Relaxed structures from a DFT study of an adlayer of PhEt on Ru(10-11)

They can include metastable forms and reference structures, such as a clean host or a free molecule. Learned potentials proposed many of the starting structures, and made any amorphous part.

A slab (C8H10Ru96), relaxed in rev-vdW-DF2 with the first 48 atoms held:
114
Lattice="12.7002 0 0 -2.2867 12.4927 0 0 0 27.5" pbc="T T F"
Ru -0.196 1.928 6
Ru 6.154 1.928 6
Ru 1.54 4.01 6
Ru 7.89 4.01 6
Ru 3.275 6.092 6
Ru 9.625 6.092 6
Ru -1.339 8.174 6
Ru 5.011 8.174 6
Ru 0.396 10.256 6
Ru 6.746 10.256 6
Ru 2.132 12.338 6
Ru 8.482 12.338 6
Ru 2.401 1.528 6.343
Ru 8.751 1.528 6.343
Ru 4.136 3.61 6.343
Ru 10.486 3.61 6.343
Ru -0.478 5.692 6.343
Ru 5.872 5.692 6.343
Ru 1.257 7.774 6.343
Ru 7.607 7.774 6.343
Ru 2.993 9.856 6.343
Ru 9.343 9.856 6.343
Ru -1.622 11.938 6.343
Ru 4.728 11.938 6.343
Ru 4.419 1.61 8.058
Ru 10.769 1.61 8.058
Ru -0.196 3.692 8.058
Ru 6.154 3.692 8.058
Ru 1.54 5.774 8.058
Ru 7.89 5.774 8.058
Ru 3.275 7.856 8.058
Ru 9.625 7.856 8.058
Ru -1.339 9.939 8.058
Ru 5.011 9.939 8.058
Ru 0.396 12.021 8.058
Ru 6.746 12.021 8.058
Ru 0.665 1.21 8.401
Ru 7.015 1.21 8.401
Ru 2.401 3.292 8.401
Ru 8.751 3.292 8.401
Ru 4.136 5.374 8.401
Ru 10.486 5.374 8.401
Ru -0.478 7.456 8.401
Ru 5.872 7.456 8.401
Ru 1.257 9.539 8.401
Ru 7.607 9.539 8.401
Ru 2.993 11.621 8.401
Ru 9.343 11.621 8.401
Ru 9.024 1.3 10.14
Ru 10.759 3.381 10.14
Ru 2.677 1.299 10.152
Ru 4.413 3.387 10.15
Ru -0.206 5.461 10.15
Ru 6.15 5.459 10.152
Ru 1.536 7.549 10.153
Ru 7.876 7.542 10.15
Ru 3.266 9.624 10.153
Ru 9.62 9.623 10.157
Ru -1.345 11.708 10.18
Ru 5.003 11.712 10.151
Ru 5.263 0.894 10.487
Ru 11.628 0.894 10.481
Ru 0.657 2.97 10.486
Ru 7.013 2.976 10.479
Ru 2.394 5.069 10.482
Ru 8.749 5.058 10.48
Ru 4.133 7.142 10.48
Ru 10.481 7.153 10.486
Ru -0.497 9.232 10.474
Ru 5.858 9.226 10.482
Ru 1.243 11.32 10.475
Ru 7.607 11.31 10.486
Ru 9.042 3.049 12.148
Ru 2.715 3.07 12.13
Ru 4.444 5.126 12.147
Ru -0.16 7.2 12.136
Ru 6.171 7.197 12.146
Ru 1.549 9.296 12.142
Ru 7.878 9.269 12.131
Ru 3.298 11.357 12.141
Ru 0.996 0.995 12.191
Ru 7.311 0.957 12.15
Ru 10.789 5.129 12.151
Ru 9.612 11.334 12.181
Ru 3.607 0.598 12.418
Ru 9.848 0.584 12.447
Ru 5.282 2.669 12.421
Ru 11.614 2.703 12.444
Ru 7.011 4.741 12.43
Ru 0.665 4.763 12.425
Ru 2.396 6.834 12.428
Ru 8.736 6.816 12.42
Ru 10.478 8.832 12.423
Ru 4.123 8.906 12.429
Ru 5.846 10.98 12.425
Ru -0.451 10.965 12.558
C 11.548 0.005 14.088
C -0.195 1.123 14.1
C 1.208 0.846 14.344
C 9.746 11.149 14.32
H 10.522 0.222 14.486
H 12.127 2.099 14.496
C -1.533 10.874 14.574
C -0.615 11.967 14.577
H 9.029 10.424 14.719
H 1.818 1.655 14.757
H 10.956 8.74 14.849
H 0.338 11.842 15.102
H -0.144 9.372 15.248
C -1.218 9.599 15.33
C -1.645 9.68 16.802
H 9.976 9.866 16.898
H -1.414 8.74 17.322
H -1.112 10.496 17.313

A slab (C8H10Ru96), relaxed in rev-vdW-DF2 with the first 48 atoms held:
114
Lattice="12.7002 0 0 -2.2867 12.4927 0 0 0 27.5" pbc="T T F"
Ru -0.196 1.928 6
Ru 6.154 1.928 6
Ru 1.54 4.01 6
Ru 7.89 4.01 6
Ru 3.275 6.092 6
Ru 9.625 6.092 6
Ru -1.339 8.174 6
Ru 5.011 8.174 6
Ru 0.396 10.256 6
Ru 6.746 10.256 6
Ru 2.132 12.338 6
Ru 8.482 12.338 6
Ru 2.401 1.528 6.343
Ru 8.751 1.528 6.343
Ru 4.136 3.61 6.343
Ru 10.486 3.61 6.343
Ru -0.478 5.692 6.343
Ru 5.872 5.692 6.343
Ru 1.257 7.774 6.343
Ru 7.607 7.774 6.343
Ru 2.993 9.856 6.343
Ru 9.343 9.856 6.343
Ru -1.622 11.938 6.343
Ru 4.728 11.938 6.343
Ru 4.419 1.61 8.058
Ru 10.769 1.61 8.058
Ru -0.196 3.692 8.058
Ru 6.154 3.692 8.058
Ru 1.54 5.774 8.058
Ru 7.89 5.774 8.058
Ru 3.275 7.856 8.058
Ru 9.625 7.856 8.058
Ru -1.339 9.939 8.058
Ru 5.011 9.939 8.058
Ru 0.396 12.021 8.058
Ru 6.746 12.021 8.058
Ru 0.665 1.21 8.401
Ru 7.015 1.21 8.401
Ru 2.401 3.292 8.401
Ru 8.751 3.292 8.401
Ru 4.136 5.374 8.401
Ru 10.486 5.374 8.401
Ru -0.478 7.456 8.401
Ru 5.872 7.456 8.401
Ru 1.257 9.539 8.401
Ru 7.607 9.539 8.401
Ru 2.993 11.621 8.401
Ru 9.343 11.621 8.401
Ru 9.022 1.302 10.13
Ru 10.753 3.385 10.124
Ru -0.209 5.465 10.146
Ru 5.001 11.715 10.147
Ru 2.674 1.302 10.157
Ru 4.415 3.386 10.151
Ru 6.152 5.457 10.15
Ru 1.535 7.547 10.152
Ru 7.877 7.541 10.151
Ru 3.266 9.624 10.152
Ru 9.616 9.625 10.156
Ru -1.341 11.706 10.192
Ru 5.269 0.897 10.488
Ru 11.618 0.901 10.489
Ru 0.65 2.975 10.484
Ru 7.014 2.974 10.478
Ru 2.391 5.07 10.476
Ru 8.749 5.061 10.476
Ru 4.131 7.141 10.478
Ru 10.481 7.148 10.489
Ru -0.492 9.232 10.479
Ru 5.855 9.227 10.475
Ru 1.244 11.316 10.479
Ru 7.604 11.316 10.481
Ru 7.331 0.951 12.147
Ru 9.043 3.049 12.139
Ru 2.718 3.075 12.127
Ru 4.445 5.127 12.142
Ru 10.796 5.117 12.146
Ru -0.17 7.211 12.146
Ru 6.167 7.197 12.141
Ru 1.556 9.289 12.133
Ru 7.877 9.262 12.123
Ru 3.291 11.363 12.146
Ru 1.002 0.99 12.171
Ru 9.629 11.312 12.163
Ru 3.61 0.618 12.426
Ru 5.285 2.669 12.423
Ru 7.014 4.74 12.428
Ru 0.668 4.771 12.417
Ru 2.397 6.829 12.43
Ru 8.738 6.811 12.422
Ru 10.455 8.827 12.429
Ru 4.127 8.906 12.429
Ru 5.84 10.976 12.416
Ru 9.866 0.571 12.497
Ru 11.612 2.697 12.478
Ru -0.445 10.967 12.515
C -0.048 1.574 14.237
C 1.107 0.675 14.295
C 11.289 1.048 14.332
C 10.001 11.203 14.278
C 8.839 12.096 14.254
C -1.327 11.711 14.415
H 0.129 2.566 14.677
H 9.815 10.214 14.72
H 7.924 11.67 14.681
H 2.01 1.101 14.75
H 10.599 1.593 14.983
H -0.435 9.921 15.252
H 0.617 11.342 15.29
C -0.427 11.011 15.429
C -0.878 11.304 16.87
H -1.904 10.946 17.043
H -0.856 12.384 17.078
H -0.217 10.804 17.591

A slab (C8H10Ru96), relaxed in rev-vdW-DF2 with the first 48 atoms held:
114
Lattice="12.7002 0 0 -2.2867 12.4927 0 0 0 27.5" pbc="T T F"
Ru -0.196 1.928 6
Ru 6.154 1.928 6
Ru 1.54 4.01 6
Ru 7.89 4.01 6
Ru 3.275 6.092 6
Ru 9.625 6.092 6
Ru -1.339 8.174 6
Ru 5.011 8.174 6
Ru 0.396 10.256 6
Ru 6.746 10.256 6
Ru 2.132 12.338 6
Ru 8.482 12.338 6
Ru 2.401 1.528 6.343
Ru 8.751 1.528 6.343
Ru 4.136 3.61 6.343
Ru 10.486 3.61 6.343
Ru -0.478 5.692 6.343
Ru 5.872 5.692 6.343
Ru 1.257 7.774 6.343
Ru 7.607 7.774 6.343
Ru 2.993 9.856 6.343
Ru 9.343 9.856 6.343
Ru -1.622 11.938 6.343
Ru 4.728 11.938 6.343
Ru 4.419 1.61 8.058
Ru 10.769 1.61 8.058
Ru -0.196 3.692 8.058
Ru 6.154 3.692 8.058
Ru 1.54 5.774 8.058
Ru 7.89 5.774 8.058
Ru 3.275 7.856 8.058
Ru 9.625 7.856 8.058
Ru -1.339 9.939 8.058
Ru 5.011 9.939 8.058
Ru 0.396 12.021 8.058
Ru 6.746 12.021 8.058
Ru 0.665 1.21 8.401
Ru 7.015 1.21 8.401
Ru 2.401 3.292 8.401
Ru 8.751 3.292 8.401
Ru 4.136 5.374 8.401
Ru 10.486 5.374 8.401
Ru -0.478 7.456 8.401
Ru 5.872 7.456 8.401
Ru 1.257 9.539 8.401
Ru 7.607 9.539 8.401
Ru 2.993 11.621 8.401
Ru 9.343 11.621 8.401
Ru 9.018 1.31 10.111
Ru 10.752 3.385 10.118
Ru -0.209 5.464 10.145
Ru 5.001 11.714 10.145
Ru 2.676 1.298 10.153
Ru 4.417 3.386 10.151
Ru 6.154 5.457 10.151
Ru 1.535 7.543 10.154
Ru 7.878 7.538 10.151
Ru 3.271 9.624 10.154
Ru 9.617 9.627 10.153
Ru -1.349 11.711 10.187
Ru 5.268 0.897 10.484
Ru 11.622 0.898 10.504
Ru 0.652 2.964 10.487
Ru 7.014 2.973 10.473
Ru 2.393 5.065 10.476
Ru 8.751 5.057 10.475
Ru 4.136 7.14 10.479
Ru 10.48 7.148 10.483
Ru -0.49 9.236 10.485
Ru 5.862 9.227 10.477
Ru 1.24 11.312 10.485
Ru 7.615 11.318 10.489
Ru 7.33 0.948 12.139
Ru 2.727 3.069 12.127
Ru 9.038 3.05 12.13
Ru 4.448 5.127 12.143
Ru 10.799 5.111 12.14
Ru -0.171 7.201 12.143
Ru 6.173 7.194 12.143
Ru 1.579 9.271 12.131
Ru 7.885 9.258 12.13
Ru 3.299 11.364 12.144
Ru 1.008 0.994 12.175
Ru 9.607 11.33 12.171
Ru 3.618 0.621 12.423
Ru 5.29 2.67 12.42
Ru 7.015 4.738 12.429
Ru 0.67 4.767 12.417
Ru 2.397 6.821 12.428
Ru 8.74 6.81 12.422
Ru 10.456 8.825 12.42
Ru 4.137 8.907 12.428
Ru 5.845 10.974 12.418
Ru 9.856 0.586 12.499
Ru 11.618 2.692 12.501
Ru -0.435 10.939 12.544
H 0.296 10.404 14.134
C 1.045 0.737 14.303
C -0.042 1.714 14.316
C 9.789 11.373 14.313
C 8.704 12.353 14.322
C 11.274 1.285 14.399
C -1.516 11.793 14.385
H 1.986 1.072 14.759
H 0.213 2.68 14.765
H 9.542 10.403 14.754
H 7.778 12.004 14.796
C -0.463 10.892 14.948
H 10.591 1.899 14.991
H -1.534 8.994 15.144
H 0.279 11.49 15.501
C -0.916 9.677 15.752
H -0.044 9.101 16.09
H -1.5 9.988 16.632

A slab (C8H10Ru96), relaxed in rev-vdW-DF2 with the first 48 atoms held:
114
Lattice="12.7002 0 0 -2.2867 12.4927 0 0 0 27.5" pbc="T T F"
Ru -0.196 1.928 6
Ru 6.154 1.928 6
Ru 1.54 4.01 6
Ru 7.89 4.01 6
Ru 3.275 6.092 6
Ru 9.625 6.092 6
Ru -1.339 8.174 6
Ru 5.011 8.174 6
Ru 0.396 10.256 6
Ru 6.746 10.256 6
Ru 2.132 12.338 6
Ru 8.482 12.338 6
Ru 2.401 1.528 6.343
Ru 8.751 1.528 6.343
Ru 4.136 3.61 6.343
Ru 10.486 3.61 6.343
Ru -0.478 5.692 6.343
Ru 5.872 5.692 6.343
Ru 1.257 7.774 6.343
Ru 7.607 7.774 6.343
Ru 2.993 9.856 6.343
Ru 9.343 9.856 6.343
Ru -1.622 11.938 6.343
Ru 4.728 11.938 6.343
Ru 4.419 1.61 8.058
Ru 10.769 1.61 8.058
Ru -0.196 3.692 8.058
Ru 6.154 3.692 8.058
Ru 1.54 5.774 8.058
Ru 7.89 5.774 8.058
Ru 3.275 7.856 8.058
Ru 9.625 7.856 8.058
Ru -1.339 9.939 8.058
Ru 5.011 9.939 8.058
Ru 0.396 12.021 8.058
Ru 6.746 12.021 8.058
Ru 0.665 1.21 8.401
Ru 7.015 1.21 8.401
Ru 2.401 3.292 8.401
Ru 8.751 3.292 8.401
Ru 4.136 5.374 8.401
Ru 10.486 5.374 8.401
Ru -0.478 7.456 8.401
Ru 5.872 7.456 8.401
Ru 1.257 9.539 8.401
Ru 7.607 9.539 8.401
Ru 2.993 11.621 8.401
Ru 9.343 11.621 8.401
Ru 2.672 1.305 10.133
Ru 4.403 3.382 10.13
Ru -0.2 5.46 10.148
Ru 6.14 5.462 10.148
Ru -1.347 11.715 10.146
Ru 9.024 1.298 10.154
Ru 10.764 3.384 10.153
Ru 1.529 7.544 10.154
Ru 7.889 7.541 10.151
Ru 3.269 9.633 10.155
Ru 9.622 9.621 10.151
Ru 4.995 11.719 10.179
Ru 5.264 0.901 10.513
Ru 11.613 0.891 10.48
Ru 0.662 2.968 10.475
Ru 7.012 2.968 10.482
Ru 2.406 5.061 10.475
Ru 8.744 5.062 10.479
Ru 10.484 7.14 10.48
Ru 4.133 7.157 10.484
Ru -0.487 9.226 10.478
Ru 5.863 9.239 10.482
Ru 1.265 11.309 10.487
Ru 7.587 11.307 10.483
Ru 0.964 0.953 12.143
Ru 2.67 3.066 12.133
Ru 9.074 3.058 12.139
Ru 4.443 5.124 12.144
Ru 10.795 5.12 12.144
Ru -0.175 7.198 12.143
Ru 6.181 7.203 12.143
Ru 1.54 9.265 12.139
Ru 7.93 9.269 12.14
Ru 9.646 11.363 12.144
Ru 7.316 0.96 12.203
Ru 3.316 11.368 12.226
Ru 9.939 0.589 12.42
Ru 11.637 2.661 12.425
Ru 0.661 4.741 12.426
Ru 7.017 4.769 12.416
Ru 2.394 6.811 12.424
Ru 8.748 6.821 12.427
Ru 4.126 8.852 12.422
Ru 10.485 8.906 12.428
Ru 5.934 10.944 12.433
Ru -0.512 10.975 12.415
Ru 3.514 0.558 12.488
Ru 5.274 2.689 12.492
C 6.986 0.477 14.31
C 3.812 11.789 14.34
C 6.42 1.809 14.409
C 2.379 12.031 14.397
C 4.109 0.864 14.548
C 5.004 2.017 14.557
H 7.091 2.602 14.745
H 1.761 11.193 14.732
H 7.961 0.348 14.796
H 5.398 10.381 14.779
H 3.764 9.685 14.854
H 3.163 0.954 15.092
H 4.671 2.912 15.089
C 4.354 10.592 15.106
C 4.345 10.806 16.625
H 4.941 11.688 16.903
H 3.318 10.961 16.989
H 4.765 9.933 17.143

A slab (C8H10Ru96), relaxed in rev-vdW-DF2 with the first 48 atoms held:
114
Lattice="12.7002 0 0 -2.2867 12.4927 0 0 0 27.5" pbc="T T F"
Ru -0.196 1.928 6
Ru 6.154 1.928 6
Ru 1.54 4.01 6
Ru 7.89 4.01 6
Ru 3.275 6.092 6
Ru 9.625 6.092 6
Ru -1.339 8.174 6
Ru 5.011 8.174 6
Ru 0.396 10.256 6
Ru 6.746 10.256 6
Ru 2.132 12.338 6
Ru 8.482 12.338 6
Ru 2.401 1.528 6.343
Ru 8.751 1.528 6.343
Ru 4.136 3.61 6.343
Ru 10.486 3.61 6.343
Ru -0.478 5.692 6.343
Ru 5.872 5.692 6.343
Ru 1.257 7.774 6.343
Ru 7.607 7.774 6.343
Ru 2.993 9.856 6.343
Ru 9.343 9.856 6.343
Ru -1.622 11.938 6.343
Ru 4.728 11.938 6.343
Ru 4.419 1.61 8.058
Ru 10.769 1.61 8.058
Ru -0.196 3.692 8.058
Ru 6.154 3.692 8.058
Ru 1.54 5.774 8.058
Ru 7.89 5.774 8.058
Ru 3.275 7.856 8.058
Ru 9.625 7.856 8.058
Ru -1.339 9.939 8.058
Ru 5.011 9.939 8.058
Ru 0.396 12.021 8.058
Ru 6.746 12.021 8.058
Ru 0.665 1.21 8.401
Ru 7.015 1.21 8.401
Ru 2.401 3.292 8.401
Ru 8.751 3.292 8.401
Ru 4.136 5.374 8.401
Ru 10.486 5.374 8.401
Ru -0.478 7.456 8.401
Ru 5.872 7.456 8.401
Ru 1.257 9.539 8.401
Ru 7.607 9.539 8.401
Ru 2.993 11.621 8.401
Ru 9.343 11.621 8.401
Ru 2.68 1.297 10.15
Ru 9.02 1.302 10.148
Ru 4.404 3.38 10.146
Ru 10.764 3.384 10.149
Ru -0.205 5.459 10.15
Ru 1.527 7.548 10.147
Ru 7.887 7.538 10.148
Ru -1.347 11.714 10.148
Ru 6.148 5.462 10.156
Ru 3.273 9.634 10.166
Ru 9.62 9.624 10.155
Ru 5.011 11.702 10.158
Ru 5.285 0.871 10.501
Ru 11.62 0.897 10.48
Ru 0.657 2.981 10.475
Ru 7.006 2.977 10.482
Ru 2.395 5.065 10.479
Ru 8.744 5.06 10.479
Ru 10.481 7.144 10.478
Ru 4.122 7.153 10.482
Ru -0.484 9.229 10.479
Ru 5.858 9.222 10.477
Ru 1.281 11.306 10.496
Ru 7.595 11.311 10.479
Ru 0.956 0.964 12.142
Ru 7.319 1.005 12.139
Ru 2.693 3.051 12.145
Ru 9.052 3.053 12.14
Ru 4.439 5.133 12.144
Ru 10.786 5.126 12.144
Ru -0.192 7.201 12.142
Ru 6.185 7.187 12.132
Ru 1.526 9.269 12.13
Ru 7.93 9.272 12.129
Ru 9.637 11.364 12.144
Ru 3.297 11.369 12.256
Ru 3.514 0.597 12.417
Ru 9.923 0.621 12.407
Ru 5.254 2.679 12.416
Ru 11.623 2.67 12.425
Ru 0.654 4.744 12.425
Ru 7.007 4.741 12.433
Ru 2.359 6.791 12.41
Ru 8.747 6.821 12.429
Ru 10.483 8.905 12.432
Ru -0.501 10.995 12.412
Ru 4.128 8.806 12.536
Ru 6.002 10.999 12.513
C 3.094 10.941 14.438
C 4.147 11.917 14.404
C 3.477 9.524 14.542
C 4.854 9.134 14.603
C 5.894 10.148 14.59
C 5.539 11.533 14.561
H 6.17 0.458 14.653
H 0.978 10.651 14.732
H 1.478 12.355 14.703
H 6.885 9.864 14.948
H 5.109 8.152 15.007
H 2.724 8.845 14.951
H 6.232 12.281 14.953
C 1.776 11.344 15.067
C 1.846 11.371 16.598
H 2.603 12.091 16.944
H 2.113 10.38 16.995
H 0.876 11.66 17.025

A slab (C16H20Ru96), relaxed in rev-vdW-DF2 with the first 48 atoms held:
132
Lattice="12.7002 0 0 -2.2867 12.4927 0 0 0 27.5" pbc="T T F"
Ru -0.196 1.928 6
Ru 6.154 1.928 6
Ru 1.54 4.01 6
Ru 7.89 4.01 6
Ru 3.275 6.092 6
Ru 9.625 6.092 6
Ru -1.339 8.174 6
Ru 5.011 8.174 6
Ru 0.396 10.256 6
Ru 6.746 10.256 6
Ru 2.132 12.338 6
Ru 8.482 12.338 6
Ru 2.401 1.528 6.343
Ru 8.751 1.528 6.343
Ru 4.136 3.61 6.343
Ru 10.486 3.61 6.343
Ru -0.478 5.692 6.343
Ru 5.872 5.692 6.343
Ru 1.257 7.774 6.343
Ru 7.607 7.774 6.343
Ru 2.993 9.856 6.343
Ru 9.343 9.856 6.343
Ru -1.622 11.938 6.343
Ru 4.728 11.938 6.343
Ru 4.419 1.61 8.058
Ru 10.769 1.61 8.058
Ru -0.196 3.692 8.058
Ru 6.154 3.692 8.058
Ru 1.54 5.774 8.058
Ru 7.89 5.774 8.058
Ru 3.275 7.856 8.058
Ru 9.625 7.856 8.058
Ru -1.339 9.939 8.058
Ru 5.011 9.939 8.058
Ru 0.396 12.021 8.058
Ru 6.746 12.021 8.058
Ru 0.665 1.21 8.401
Ru 7.015 1.21 8.401
Ru 2.401 3.292 8.401
Ru 8.751 3.292 8.401
Ru 4.136 5.374 8.401
Ru 10.486 5.374 8.401
Ru -0.478 7.456 8.401
Ru 5.872 7.456 8.401
Ru 1.257 9.539 8.401
Ru 7.607 9.539 8.401
Ru 2.993 11.621 8.401
Ru 9.343 11.621 8.401
Ru 2.682 1.294 10.148
Ru 9.027 1.298 10.145
Ru 4.413 3.393 10.146
Ru 6.146 5.468 10.131
Ru 7.867 7.547 10.132
Ru 3.267 9.62 10.147
Ru 9.615 9.62 10.144
Ru 10.749 3.392 10.17
Ru -0.21 5.459 10.15
Ru 1.536 7.551 10.153
Ru -1.342 11.706 10.178
Ru 5 11.709 10.151
Ru 5.263 0.897 10.485
Ru 11.629 0.905 10.486
Ru 0.649 2.964 10.483
Ru 7.028 2.975 10.48
Ru 2.384 5.061 10.478
Ru 8.739 5.065 10.511
Ru 4.136 7.13 10.472
Ru 10.483 7.139 10.485
Ru -0.495 9.231 10.47
Ru 5.871 9.223 10.475
Ru 1.249 11.316 10.472
Ru 7.62 11.318 10.486
Ru 7.307 0.925 12.143
Ru 2.716 3.065 12.127
Ru 4.439 5.128 12.14
Ru -0.148 7.212 12.131
Ru 6.138 7.226 12.132
Ru 1.561 9.286 12.142
Ru 7.884 9.276 12.13
Ru 3.303 11.35 12.138
Ru 1.019 0.98 12.188
Ru 9.041 3.051 12.196
Ru 10.777 5.12 12.227
Ru 9.623 11.329 12.191
Ru 9.86 0.537 12.437
Ru 3.612 0.59 12.417
Ru 5.26 2.663 12.408
Ru 11.676 2.659 12.437
Ru 0.699 4.762 12.417
Ru 2.405 6.827 12.427
Ru 4.126 8.903 12.429
Ru 10.491 8.861 12.402
Ru 5.852 10.962 12.424
Ru 6.992 4.733 12.499
Ru 8.744 6.849 12.487
Ru -0.443 10.954 12.56
C -0.155 1.096 14.098
C 9.31 12.46 14.098
C 1.252 0.841 14.341
C 9.299 3.474 14.331
C 10.3 4.552 14.323
C 9.814 11.119 14.332
C 9.854 5.928 14.414
H 10.568 0.17 14.491
H 12.166 2.072 14.492
C 7.887 3.804 14.502
C 7.473 5.174 14.593
C 8.456 6.256 14.554
C -1.458 10.864 14.581
C -0.552 11.969 14.575
H 1.852 1.662 14.746
H 7.246 1.753 14.695
H 9.108 10.388 14.738
H 9.609 2.543 14.822
H 11.257 4.336 14.809
H 10.589 6.655 14.759
H 5.944 2.945 14.908
H 11.045 8.749 14.907
C 7.01 2.741 15.136
H 6.522 5.382 15.096
H 8.201 7.181 15.083
H 0.406 11.857 15.092
H -0.049 9.386 15.264
C -1.122 9.612 15.364
C 7.199 2.683 16.657
C -1.517 9.728 16.842
H 8.246 2.463 16.916
H 10.107 9.922 16.956
H 6.569 1.896 17.096
H 6.928 3.642 17.126
H -0.972 10.554 17.324
H -1.279 8.801 17.383

A slab (C16H20Ru96), relaxed in rev-vdW-DF2 with the first 48 atoms held:
132
Lattice="12.7002 0 0 -2.2867 12.4927 0 0 0 27.5" pbc="T T F"
Ru -0.196 1.928 6
Ru 6.154 1.928 6
Ru 1.54 4.01 6
Ru 7.89 4.01 6
Ru 3.275 6.092 6
Ru 9.625 6.092 6
Ru -1.339 8.174 6
Ru 5.011 8.174 6
Ru 0.396 10.256 6
Ru 6.746 10.256 6
Ru 2.132 12.338 6
Ru 8.482 12.338 6
Ru 2.401 1.528 6.343
Ru 8.751 1.528 6.343
Ru 4.136 3.61 6.343
Ru 10.486 3.61 6.343
Ru -0.478 5.692 6.343
Ru 5.872 5.692 6.343
Ru 1.257 7.774 6.343
Ru 7.607 7.774 6.343
Ru 2.993 9.856 6.343
Ru 9.343 9.856 6.343
Ru -1.622 11.938 6.343
Ru 4.728 11.938 6.343
Ru 4.419 1.61 8.058
Ru 10.769 1.61 8.058
Ru -0.196 3.692 8.058
Ru 6.154 3.692 8.058
Ru 1.54 5.774 8.058
Ru 7.89 5.774 8.058
Ru 3.275 7.856 8.058
Ru 9.625 7.856 8.058
Ru -1.339 9.939 8.058
Ru 5.011 9.939 8.058
Ru 0.396 12.021 8.058
Ru 6.746 12.021 8.058
Ru 0.665 1.21 8.401
Ru 7.015 1.21 8.401
Ru 2.401 3.292 8.401
Ru 8.751 3.292 8.401
Ru 4.136 5.374 8.401
Ru 10.486 5.374 8.401
Ru -0.478 7.456 8.401
Ru 5.872 7.456 8.401
Ru 1.257 9.539 8.401
Ru 7.607 9.539 8.401
Ru 2.993 11.621 8.401
Ru 9.343 11.621 8.401
Ru 2.679 1.296 10.146
Ru 9.024 1.301 10.134
Ru 4.407 3.387 10.146
Ru 10.762 3.385 10.137
Ru -0.211 5.458 10.145
Ru 7.88 7.538 10.147
Ru 3.267 9.626 10.146
Ru 5.001 11.712 10.138
Ru 6.15 5.461 10.158
Ru 1.535 7.55 10.154
Ru 9.617 9.626 10.159
Ru -1.352 11.716 10.174
Ru 5.275 0.862 10.496
Ru 11.626 0.894 10.48
Ru 0.657 2.971 10.479
Ru 7.012 2.976 10.478
Ru 2.394 5.074 10.485
Ru 8.747 5.056 10.476
Ru 4.129 7.157 10.485
Ru 10.483 7.156 10.483
Ru -0.495 9.231 10.478
Ru 5.86 9.236 10.486
Ru 1.261 11.306 10.485
Ru 7.593 11.317 10.488
Ru 7.333 0.987 12.137
Ru 2.713 3.074 12.129
Ru 9.046 3.058 12.145
Ru 4.456 5.116 12.142
Ru 10.783 5.128 12.149
Ru -0.175 7.191 12.129
Ru 6.188 7.175 12.138
Ru 1.505 9.275 12.144
Ru 7.902 9.264 12.118
Ru 0.993 0.999 12.193
Ru 9.608 11.338 12.184
Ru 3.309 11.372 12.174
Ru 3.591 0.615 12.404
Ru 9.875 0.625 12.435
Ru 5.279 2.666 12.414
Ru 11.614 2.705 12.44
Ru 0.648 4.75 12.419
Ru 7.018 4.73 12.437
Ru 2.367 6.777 12.425
Ru 8.746 6.812 12.422
Ru 10.479 8.835 12.422
Ru 4.137 8.793 12.539
Ru 5.93 10.983 12.531
Ru -0.465 10.974 12.555
C 11.566 0.01 14.095
C -0.174 1.126 14.106
C 1.231 0.846 14.343
C 3.573 11.211 14.331
C 9.762 11.153 14.322
C 3.013 9.87 14.376
H 10.542 0.236 14.489
H 12.152 2.102 14.501
C 5.227 8.857 14.536
H 1.925 9.784 14.526
C 5.018 11.348 14.534
H 2.272 7.182 14.611
C 5.847 10.182 14.582
C -1.516 10.872 14.574
C -0.594 11.964 14.574
C 3.808 8.706 14.663
H 9.05 10.424 14.722
H 2.943 12.027 14.708
H 1.844 1.653 14.753
H 5.857 7.998 14.794
H 10.938 8.752 14.916
H 6.839 10.252 15.039
H 5.383 12.285 14.96
H 3.888 6.621 15.138
H 0.349 11.843 15.118
C 3.177 7.458 15.223
H -0.149 9.36 15.276
C -1.218 9.613 15.364
C 2.707 7.626 16.673
H 1.961 8.431 16.76
C -1.613 9.749 16.84
H 10.014 9.963 16.95
H 2.249 6.696 17.041
H 3.555 7.876 17.328
H -1.056 10.569 17.318
H -1.396 8.82 17.387
